Relaxed surfaces of Sc3TaO7 (C2221)

Miller indices refer to the conventional cell with roughly a = 7.2 Å, b = 10.0 Å, c = 7.1 Å. A slab's termination, or an adsorbate's site, needn't be the most stable one. Unless it was free, the lattice is the bulk crystal's, which may come from another functional.

A (011) slab (56 O, 24 Sc and 8 Ta atoms), relaxed in r2SCAN with the first 38 atoms held:
88
Lattice="7.2267 0 0 0 12.2653 0 0 0 25.7683" pbc="T T F"
O 0 10.216 10.72
O 3.613 3.923 10.834
O 5.675 7.266 10.871
O 1.305 7.454 10.999
Sc 5.277 9.278 11.293
Ta 3.589 0 11.439
Sc 6.89 0 11.439
Ta 0.025 6.133 11.439
Sc 3.95 6.133 11.439
Sc 1.95 9.363 11.413
Sc 1.95 2.902 11.465
Sc 5.277 2.987 11.585
O 1.305 4.812 11.879
O 5.675 4.999 12.007
O 3.613 8.343 12.044
O 0 2.05 12.158
O 5.165 11.352 12.318
O 3.613 1.7 12.404
O 2.309 11.41 12.537
O 5.922 9.031 13.231
O 0 6.475 13.364
O 1.552 9.089 13.451
O 3.613 6.126 13.611
O 0 12.098 13.724
O 2.061 3.176 13.762
O 4.918 3.364 13.89
Sc 1.663 5.188 14.183
Sc 0.337 2.043 14.329
Ta 3.638 2.043 14.329
Sc 5.563 5.274 14.304
Sc 3.277 8.176 14.329
Ta 7.202 8.176 14.329
Sc 5.563 11.078 14.355
Sc 1.663 11.163 14.476
O 4.918 0.722 14.769
O 2.061 0.91 14.897
O 0 4.253 14.935
O 3.613 10.225 15.048
O 7.187 2.33 7.464
O 5.761 5.196 7.572
O 1.604 5.063 7.776
O 2.038 11.288 7.755
O 4.366 8.698 7.933
O 4.917 11.59 8.047
O 3.594 2.161 8.166
Ta 7.16 4.09 8.264
O 7.11 8.215 8.319
Ta 3.595 10.332 8.372
Sc 1.639 1.274 8.463
Sc 5.547 1.339 8.596
Sc 5.488 6.981 8.576
Sc 0.402 10.274 8.723
Sc 3.219 4.076 8.794
Sc 1.555 7.094 8.893
O 0.033 0.166 9.228
O 2.059 9.182 9.255
O 3.545 6.261 9.396
O 1.446 3.157 9.478
O 5.943 3.265 9.581
O 0.012 5.739 9.555
O 3.828 10.561 10.319
O 2.296 0.801 10.356
O 5.171 0.946 10.602
O 1.558 7.23 15.167
O 5.909 7.375 15.413
O 0.215 9.88 15.449
O 3.625 2.436 16.213
O 2.33 4.911 16.187
O 5.059 5.019 16.29
O 7.158 1.914 16.372
O 3.647 8.009 16.54
O 5.672 11.259 16.513
Sc 5.168 1.081 16.876
Sc 6.832 4.1 16.975
Sc 4.016 10.167 17.046
Sc 1.875 1.195 17.193
Sc 1.933 6.837 17.173
Sc 5.252 6.901 17.306
Ta 7.209 10.109 17.397
O 3.497 12.226 17.449
Ta 3.547 4.086 17.505
O 7.207 6.015 17.602
O 1.304 8.851 17.721
O 0.753 11.743 17.835
O 5.217 3.112 17.992
O 5.652 9.153 18.013
O 2.147 2.979 18.196
O 3.574 5.845 18.304

A (110) slab (28 O, 12 Sc and 4 Ta atoms), relaxed in r2SCAN with the first 20 atoms held:
44
Lattice="6.1755 0 0 0 7.0794 0 0 0 26.4667" pbc="T T F"
O 2.217 0.403 11.04
Ta 4.047 0 11.299
Sc 0.769 1.844 11.29
Ta 4.076 3.54 11.339
Sc 1.178 5.383 11.348
O 5.905 3.943 11.597
O 3.387 5.31 11.805
O 5.986 6.889 11.844
O 3.744 3.136 13.156
O 3.953 0.19 13.311
O 1.18 5.31 13.397
O 1.021 1.77 13.512
Sc 5.978 0 13.976
Sc 3.125 5.236 14.046
Sc 3.051 1.696 14.452
Sc 0.197 3.54 14.522
O 5.155 5.31 14.985
O 4.995 1.77 15.1
O 2.222 3.73 15.187
O 2.431 6.676 15.341
O 5.914 0.051 7.442
O 3.151 5.123 7.471
O 2.96 1.709 7.966
Sc 4.976 5.396 8.121
Sc 1.549 0.151 8.356
Sc 4.868 1.436 8.575
Sc 2.4 3.646 8.605
O 0.599 1.756 9.236
O 0.984 5.376 9.209
O 4.379 3.718 9.275
O 4.307 6.677 9.465
O 2.19 3.32 10.753
O 4.699 1.753 10.864
O 2.971 1.736 16.443
O 0.109 3.417 16.605
O 0.133 0.144 16.73
Sc 5.024 1.749 17.01
Sc 5.36 5.365 17.037
Ta 2.103 0.044 17.175
Ta 2.091 3.398 17.22
O 3.893 3.838 17.643
O 1.481 5.272 17.735
O 3.9 6.776 17.765
O 1.552 1.843 18.258

A (111) slab (42 O, 18 Sc and 6 Ta atoms), relaxed in r2SCAN with the first 24 atoms held:
66
Lattice="6.1755 0 0 1.947 9.1904 0 0 0 28.1618" pbc="T T F"
O 3.387 0.195 11.683
O 6.942 4.557 11.964
Ta 4.047 1.881 12.422
O 2.217 2.357 12.48
Sc 2.144 6.29 12.647
O 5.986 1.387 12.72
O 3.127 8.37 12.91
O 4.736 3.542 13.191
O 4.17 6.012 13.281
Sc 5.072 7.9 13.362
Sc 0.769 3.307 13.59
O 3.953 0.745 14.093
O 7.102 7.357 14.133
O 2.137 4.784 14.168
Sc 5.978 0.174 14.484
Ta 4.076 4.582 14.71
O 5.905 4.728 15.166
O 1.021 1.833 15.255
O 4.379 8.183 15.279
Sc 3.051 1.177 15.932
O 3.744 3.113 15.853
Sc 7.354 5.997 15.892
O 3.387 5.648 16.197
O 4.995 0.82 16.479
O 5.733 4.891 6.535
O 0.828 0.451 7.436
O 3.613 6.491 7.886
Ta 5.332 5.804 7.959
Sc 2.192 1.406 8.424
O 6.54 7.274 8.416
Sc 2.482 8.058 8.429
O 3.081 3.284 8.635
O 4.17 0.809 8.808
Sc 5 2.609 8.984
O 5.833 4.604 9.393
O 4.038 8.775 9.613
O 0.91 2.132 9.864
Ta 5.955 8.378 10.012
Sc 1.799 4.001 10.188
O 7.78 8.65 10.421
O 4.439 2.841 10.839
O 3.012 5.441 10.938
O 5.694 6.905 11.21
Sc 1.171 0.558 11.39
Sc 4.951 4.994 11.458
Ta 4.073 7.371 16.987
Sc 6.387 2.434 17.087
O 5.983 6.809 17.105
O 2.215 7.724 17.14
O 1.125 4.479 17.237
O 4.706 8.987 17.87
O 2.16 2.222 17.96
Sc 2.991 4.141 18.017
Sc 6.828 8.684 18.096
O 6.232 0.987 18.702
O 5.127 3.568 18.672
Sc 6.24 5.435 18.72
O 4.075 6.124 18.664
O 6.962 7.228 19.539
Ta 1.981 0.919 19.626
O 1.919 4.825 19.633
Sc 2.605 6.683 19.962
O 3.795 1.111 20.133
Sc 5.428 2.179 20.062
O 3.497 8.446 20.342
O 1.079 2.036 20.827

A (021) slab (42 O, 18 Sc and 6 Ta atoms), relaxed in r2SCAN with the first 27 atoms held:
66
Lattice="7.2267 0 0 -3.6134 8.6716 0 0 0 27.9124" pbc="T T F"
O 0 6.389 11.538
O -1.305 3.333 12.096
O -2.309 7.575 12.227
O 1.552 3.461 12.283
O 2.061 7.795 12.286
Sc -1.663 5.637 12.473
Sc 1.663 5.757 12.559
O 0 0.967 13.073
O 3.613 0.72 13.422
Ta -0.025 2.892 13.417
Sc 3.277 2.892 13.417
O 3.613 5.064 13.411
O 0 4.817 13.76
Sc 1.663 0.027 14.274
Sc 5.563 0.147 14.36
O 1.552 2.324 14.55
O -1.552 6.661 14.548
O 1.305 6.881 14.606
O 5.922 2.452 14.737
O 3.613 8.067 15.295
Ta 0.025 5.782 15.461
Sc 3.95 5.782 15.461
O 3.613 3.497 15.627
O 2.309 0.44 16.184
O 1.305 4.683 16.316
O 5.165 0.568 16.372
O -1.552 4.903 16.374
O -0.029 0.224 7.656
O 2.103 6.208 8.126
O -2.002 6.253 8.275
Sc 2.046 8.191 8.571
Sc -2.105 8.29 8.626
O 3.596 3.58 8.9
Ta 3.568 5.475 9.101
O -0.026 8.037 9.3
O 0.007 3.761 9.612
Sc -0.31 5.759 9.597
O 3.584 7.44 9.841
Sc 5.304 3.032 10.214
O 5.687 0.885 10.31
O 1.307 1.017 10.325
Sc 1.919 3.13 10.304
O 5.073 5.153 10.519
O 2.34 5.205 10.606
Sc 3.931 0.171 11.337
O 3.621 2.252 11.271
Ta -3.591 8.64 11.35
Sc 1.994 2.685 16.581
Sc 5.28 2.746 16.583
O 0.021 6.837 17.072
Sc 3.273 8.591 17.283
O 3.56 6.482 17.352
O 0.031 2.069 17.586
Ta 3.577 0.033 17.712
O 3.703 1.999 18.016
Sc 1.656 5.813 18.172
O 2.095 3.803 18.401
Sc -1.788 6.048 18.439
O 1.607 8.019 18.57
O -1.507 8.076 18.735
O -0.082 5.104 19.103
Sc 0.26 3.164 19.419
Ta 3.61 3.308 19.636
O 4.005 5.146 19.599
O 5.48 2.832 19.825
O 2.217 2.799 20.714

A (221) slab (56 O, 24 Sc and 8 Ta atoms), relaxed in r2SCAN with the first 39 atoms held:
88
Lattice="6.1755 0 0 1.947 15.3237 0 0 0 27.772" pbc="T T F"
O 4.17 11.87 11.596
Sc 5.978 0.104 11.757
O 3.387 5.84 11.782
O 2.217 8.141 11.907
O 1.021 1.917 12.006
Ta 4.047 7.669 11.991
O 7.102 13.407 12.013
O 3.744 3.316 12.2
O 4.736 9.483 12.237
O 5.986 7.285 12.422
Sc 6.944 9.376 12.688
Sc 3.051 1.489 12.846
O 2.137 10.957 12.805
O 4.379 14.533 12.865
O 1.18 5.232 13.253
Ta 4.076 10.925 13.382
O 4.995 1.31 13.473
Sc 6.373 3.166 13.616
Sc 3.125 4.915 13.824
O 5.905 11.199 13.775
O 3.953 7.076 13.923
Sc 7.354 12.625 14.095
O 2.222 3.088 14.303
Sc 5.978 6.646 14.465
O 3.387 12.382 14.49
O 2.217 14.682 14.614
O 5.155 4.624 14.721
O 7.196 8.458 14.713
Ta 4.047 14.211 14.699
O 2.788 0.701 14.944
O 3.744 9.857 14.907
O 5.986 13.826 15.13
Sc 4.997 0.594 15.395
O 6.365 2.175 15.513
O 2.431 5.751 15.572
Sc 3.051 8.031 15.554
O 7.356 11.773 15.961
Ta 2.129 2.142 16.089
O 4.995 7.851 16.181
O 5.35 0.148 7.808
O 2.898 7.708 7.894
O 0.897 4.247 7.951
Sc 2.096 5.701 8.446
Sc 4.792 7.385 8.402
O 5.921 9.183 8.423
O 2.302 1.449 8.742
Sc 3.005 15.174 8.794
O 4.131 5.554 8.976
Ta 4.157 0.767 9.107
Sc 1.644 8.887 9.133
O 5.168 14.35 9.115
O 4.531 2.792 9.348
Sc 0.755 3.073 9.46
O 0.925 6.959 9.544
O 2.986 10.538 9.532
O 6.073 0.968 9.953
Sc 4.918 10.066 9.977
O 2.132 4.426 10.158
O 4.341 8.089 10.172
O 2.934 13.953 10.444
Ta 4.097 4.231 10.49
O 6.804 10.311 10.764
O 5.899 4.579 10.943
Sc 2.187 11.88 10.903
Sc 4.997 13.786 11.041
O 3.923 0.444 11.123
Sc 1.177 5.999 11.381
Sc 6.215 9.543 16.357
Sc 3.145 11.189 16.387
Sc 5.414 3.881 16.546
O 3.978 2.302 16.553
O 6.382 5.735 16.685
O 3.861 13.397 16.806
Sc 5.972 12.825 16.901
O 2.097 9.549 17.144
O 5.013 11.03 17.087
O 1.515 3.599 17.314
O 1.5 0.82 17.354
Ta 2.153 5.434 17.401
O 3.106 7.287 17.658
O 7.106 14.3 17.693
O 4.017 4.908 17.775
Sc 5.196 6.816 17.852
Sc 2.78 14.519 17.987
O 6.096 8.655 18.324
Ta 1.759 8.31 18.718
O 1.189 6.371 18.902
O 2.346 9.018 20.2

A (101) slab (70 O, 30 Sc and 10 Ta atoms), relaxed in r2SCAN with the first 44 atoms held:
110
Lattice="10.016 0 0 0 10.1165 0 0 0 28.5715" pbc="T T F"
Sc 5.008 2.822 12.036
Sc 7.661 0.103 12.119
Sc 7.363 5.264 12.224
Ta 0 2.599 12.254
Sc 2.355 4.956 12.319
Ta 5.008 7.622 12.289
Sc 2.653 0.001 12.424
Sc 0 7.399 12.507
O 3.675 6.425 12.896
O 1.253 1.339 13.222
O 8.763 1.606 13.494
O 0.831 3.82 13.536
O 3.553 3.82 13.536
O 6.267 3.82 13.536
O 6.341 6.99 13.472
O 1.455 8.878 13.536
O 4.177 8.878 13.536
O 8.757 8.878 13.536
O 6.341 0.65 13.599
O 8.763 6.034 13.578
O 1.253 6.3 13.85
O 3.675 1.214 14.175
Sc 0 0.241 14.564
Sc 2.653 7.638 14.647
Ta 5.008 0.018 14.783
Sc 7.363 2.375 14.848
Sc 2.355 2.683 14.753
Ta 0 5.041 14.817
Sc 5.008 4.818 15.036
Sc 7.661 7.537 14.953
O 8.684 3.844 15.425
O 6.261 8.875 15.75
O 1.333 4.408 16.001
O 3.755 9.141 16.022
O 1.259 1.239 16.064
O 5.839 1.239 16.064
O 8.561 1.239 16.064
O 3.755 3.452 16.107
O 3.749 6.297 16.064
O 6.463 6.297 16.064
O 9.185 6.297 16.064
O 1.333 8.185 16.128
O 6.261 3.719 16.379
O 8.684 8.749 16.704
Sc 0.171 2.665 7.987
O 8.998 1.083 8.339
O 1.454 4.132 8.477
O 1.145 8.877 8.523
O 4.441 3.648 8.607
O 6.421 6.073 8.596
O 9.528 6.623 8.597
O 8.912 3.773 8.979
O 1.433 1.524 9.083
O 3.603 6.457 9.281
Sc 7.954 7.209 9.443
Ta 5.023 5.228 9.486
Ta 0.126 10.084 9.48
Sc 2.722 3.087 9.572
Sc 0.166 5.231 9.688
Sc 2.216 7.813 9.881
Sc 7.766 2.724 10.124
O 8.588 9.075 10.173
Sc 5.054 0.085 10.39
O 6.3 3.964 10.729
O 9.259 1.35 10.989
O 6.441 1.379 10.961
O 3.768 4.212 11.024
O 3.763 8.725 10.976
O 1.241 9.474 11.033
O 1.218 3.53 11.095
O 8.661 6.334 11.091
O 5.749 6.355 11.095
O 1.318 6.459 11.127
O 3.79 1.349 11.218
O 6.192 9.032 11.52
O 8.58 3.717 11.863
Sc 0.005 2.376 17.101
Sc 7.618 5.154 17.139
Sc 4.974 7.723 17.123
Sc 7.18 10.075 17.148
Sc 2.761 4.948 17.324
Ta 0.018 7.606 17.334
Ta 5.082 2.538 17.432
Sc 2.409 9.652 17.429
O 3.644 1.266 17.904
O 1.374 6.263 18.109
O 6.293 8.737 18.356
O 6.509 1.728 18.485
O 1.475 3.656 18.503
O 8.692 3.672 18.468
O 6.035 5.912 18.521
O 3.396 8.26 18.463
O 8.731 6.494 18.56
O 1 1.11 18.723
O 4.212 3.689 18.743
O 0.741 8.758 18.686
Sc 2.578 2.303 19.217
Sc 0.155 5.132 19.291
Sc 7.315 7.627 19.595
Sc 7.674 2.627 19.861
Sc 2.138 7.408 19.956
O 8.548 9.079 20.111
Ta 0.081 10.109 20.127
Ta 5.348 5.356 20.164
O 3.576 5.926 20.281
O 9.202 1.608 20.663
O 6.274 3.769 20.682
O 0.766 6.207 20.686
O 6.296 6.668 21.037
O 1.448 9.427 21.11

A (201) slab (56 O, 24 Sc and 8 Ta atoms), relaxed in r2SCAN with the first 33 atoms held:
88
Lattice="9.3943 0 0 4.0549 8.4741 0 0 0 27.4434" pbc="T T F"
O 9.663 1.65 11.494
Ta 4.048 2.55 11.656
O 7.633 3.234 11.898
Sc 10.652 6.712 11.934
O 6.82 5.872 12.265
Sc 7.45 7.83 12.345
O 7.39 0.225 12.439
O 4.948 4.1 12.439
O 3.497 6.402 12.439
Sc 9.898 3.453 12.533
O 2.541 3.176 12.613
Sc 0.13 0.082 12.943
O 4.57 1.304 12.979
Ta 6.734 4.243 13.221
O 9.177 7.264 13.384
O 10.801 5.324 13.557
Sc 3.44 4.951 13.887
O 9.952 2.072 14.048
O 8.502 4.374 14.048
O 6.06 8.249 14.048
Sc 6.111 0.715 14.209
O 6.652 2.71 14.539
O 5.603 5.012 14.712
Ta 9.383 5.912 14.874
O 3.573 6.596 15.116
Sc 2.538 1.599 15.152
O 8.1 0.759 15.483
Sc 8.73 2.717 15.563
O 4.777 1.29 15.657
O 3.33 3.586 15.657
O 10.283 7.462 15.657
O 7.876 6.538 15.831
Sc 5.839 6.814 15.751
O 12.039 7.751 6.827
O 10.641 4.571 7.534
O 4.897 4.704 7.557
O 5.013 1.713 8.046
Sc 9.513 3.153 7.999
Sc 6.117 6.307 8.011
Sc 3.003 4.379 8.369
O 7.969 6.931 8.43
Ta 12.436 7.873 8.515
O 5.161 8.05 8.551
O 7.851 3.81 8.736
Sc 5.768 3.318 8.814
O 1.796 2.485 9.001
O 8.835 1.285 9.116
Sc 4.863 0.175 9.208
O 3.347 6.185 9.354
O 10.911 8.211 9.622
O 6.213 5.452 9.745
Ta 1.31 0.93 9.98
Sc 8.244 5.57 10.03
O 3.984 3.827 10.102
O 5.674 1.994 10.564
O 3.154 1.014 10.673
Sc 7.535 1.472 10.86
O 8.799 7.351 10.917
Sc 4.696 5.757 10.986
O 9.918 4.947 11.056
O 5.32 7.856 11.282
Sc 5.442 3.393 16.117
O 9.741 4.615 16.259
Ta 12.151 7.635 16.501
O 1.137 2.161 16.733
O 2.726 0.229 16.878
Sc 8.744 8.259 16.996
O 7.489 3.07 17.115
O 4.487 7.872 17.184
O 5.911 5.391 17.307
Sc 1.907 3.958 17.376
O 11.838 5.985 17.605
O 5.047 2.548 17.996
Sc 8.185 4.87 17.958
O 10.875 8.46 18.022
Ta 1.331 0.698 18.396
O 8.697 6.818 18.454
Sc 7.183 2.005 18.842
O 10.062 4.591 18.867
O 9.101 1.373 19.033
Sc 10.523 6.507 19.011
O 2.59 2.041 19.202
Sc 5.659 5.673 19.227
O 7.06 4.263 19.478
O 5.749 7.715 19.499
Ta 4.318 2.696 19.657
O 4.154 4.521 19.969
O 5.688 1.744 20.42
